Relaxed point defects in PtSi64 (R-3m)

Each is one defect in a periodic cell, named by the atoms that it adds and removes. Nearby atoms may have rearranged, and its site needn't be the most stable one. Unless it was free, the lattice is the bulk crystal's, which may come from another functional.

One interstitial S atom (PtSSi64), relaxed in r2SCAN with the lattice free:
66
Lattice="7.7333 4.4552 6.3861 -7.733 4.4438 6.394 -0.0097 -8.9159 6.402" pbc="T T T"
Pt -0.012 0.018 0.138
Si 0.002 -2.289 2.805
Si -1.98 1.148 2.824
Si 1.929 1.107 3.373
Si -0.071 -0.049 3.588
Si -5.747 3.231 5.814
Si -0.052 -6.538 5.908
Si -1.921 -3.33 6.007
Si 1.936 -3.333 6.004
Si 0.009 0.01 5.966
Si -3.863 0.051 6.026
Si 5.692 3.282 5.957
Si -1.939 3.363 6.003
Si 1.928 3.375 6.088
Si 3.93 -0.03 6.181
Si -1.908 -1.079 6.75
Si 1.93 -1.113 6.814
Si -0.016 2.233 6.8
Si 0.013 -4.409 6.862
Si 3.839 2.222 6.896
Si -3.866 2.283 6.856
Si -3.866 -4.47 9.125
Si -5.796 -1.107 9.142
Si -1.861 -1.064 9.093
Si 1.947 5.553 9.138
Si -0.021 -4.459 9.243
Si 3.827 -4.526 9.157
Si 1.931 -1.123 9.189
Si 5.813 -1.133 9.185
Si -0.005 2.223 9.183
Si -1.958 5.548 9.187
Si 3.871 2.238 9.261
Si -3.89 2.261 9.252
Si -3.783 -2.188 9.762
Si 3.868 -2.274 9.928
Si 0.004 4.463 9.944
Si -1.963 -5.555 10.028
Si 0.001 -2.218 10.004
Si -5.796 1.092 10.021
Si -1.941 1.127 9.995
Si 1.924 1.107 10.007
Si 5.803 1.087 10.017
Si 3.852 4.477 10.034
Si 1.895 -5.511 10.152
Si -3.796 4.413 10.26
Si -3.711 -2.139 12.071
Si 3.826 -2.214 12.302
Si 0.009 4.396 12.319
Si 0.002 -2.229 12.391
Si -1.939 1.093 12.388
Si 1.926 1.112 12.388
Si -5.712 -3.269 12.489
Si 3.873 -0.006 13.142
Si -1.939 -3.328 13.175
Si 1.936 -3.323 13.196
Si 5.655 -3.292 13.244
Si -3.879 -0.033 13.152
Si -0.007 -0.006 13.203
Si -1.878 3.296 13.237
Si 1.946 3.35 13.16
Si -0.028 6.541 13.21
S -4.741 -3.303 14.361
Si -0.032 -0.02 15.589
Si 1.932 -1.156 16.277
Si 0.004 2.234 16.342
Si -1.973 -1.153 16.382

One interstitial O atom (OPtSi64), relaxed in r2SCAN with the lattice free:
66
Lattice="7.7203 4.53 6.33 -7.7201 4.5298 6.33 -0.0001 -8.9801 6.2739" pbc="T T T"
Pt -0.018 -0.055 0.185
Si -0.02 -2.673 2.657
Si -2.012 1.275 2.797
Si 1.976 1.268 2.796
O -0.038 -1.187 3.288
Si -0.02 0.384 3.653
Si -0.017 -6.633 5.872
Si -1.93 -3.349 5.893
Si 1.895 -3.348 5.894
Si -3.872 0.024 5.93
Si 3.838 0.024 5.93
Si -5.713 3.326 5.905
Si 5.678 3.326 5.905
Si -0.017 0.158 5.982
Si -1.957 3.431 5.965
Si 1.922 3.43 5.964
Si -0.017 -4.449 6.733
Si -1.924 -1.085 6.662
Si 1.89 -1.084 6.663
Si -3.844 2.251 6.766
Si 3.809 2.251 6.766
Si -0.017 2.353 6.772
Si -3.881 -4.462 9.033
Si 3.844 -4.465 9.033
Si -5.788 -1.178 9.032
Si 5.75 -1.184 9.032
Si -1.942 -1.081 9.034
Si 1.907 -1.08 9.035
Si -0.018 -4.432 9.094
Si -3.902 2.279 9.119
Si -0.017 2.297 9.104
Si 3.869 2.278 9.119
Si -1.968 5.655 9.086
Si 1.934 5.654 9.086
Si -3.858 -2.242 9.8
Si 3.82 -2.246 9.801
Si -0.017 4.532 9.825
Si -1.973 -5.513 9.877
Si 1.935 -5.519 9.877
Si -0.017 -2.186 9.858
Si -5.762 1.007 9.862
Si 5.725 1 9.862
Si -1.951 1.157 9.864
Si 1.917 1.158 9.864
Si -3.896 4.541 9.901
Si 3.863 4.541 9.9
Si -3.844 -2.168 12.158
Si -0.017 -2.188 12.23
Si 3.809 -2.169 12.159
Si -1.948 1.154 12.23
Si 1.914 1.154 12.231
Si -0.017 4.45 12.154
Si -1.954 -3.309 13
Si 1.919 -3.31 12.999
Si -5.707 -3.241 13.041
Si 5.673 -3.24 13.042
Si -0.017 0.044 13.046
Si -3.893 0.057 12.999
Si 3.858 0.057 12.999
Si -1.958 3.393 12.999
Si 1.923 3.394 13
Si -0.017 6.6 12.994
Si -0.017 0.033 15.424
Si -1.976 -1.091 16.157
Si 1.941 -1.091 16.156
Si -0.017 2.292 16.174
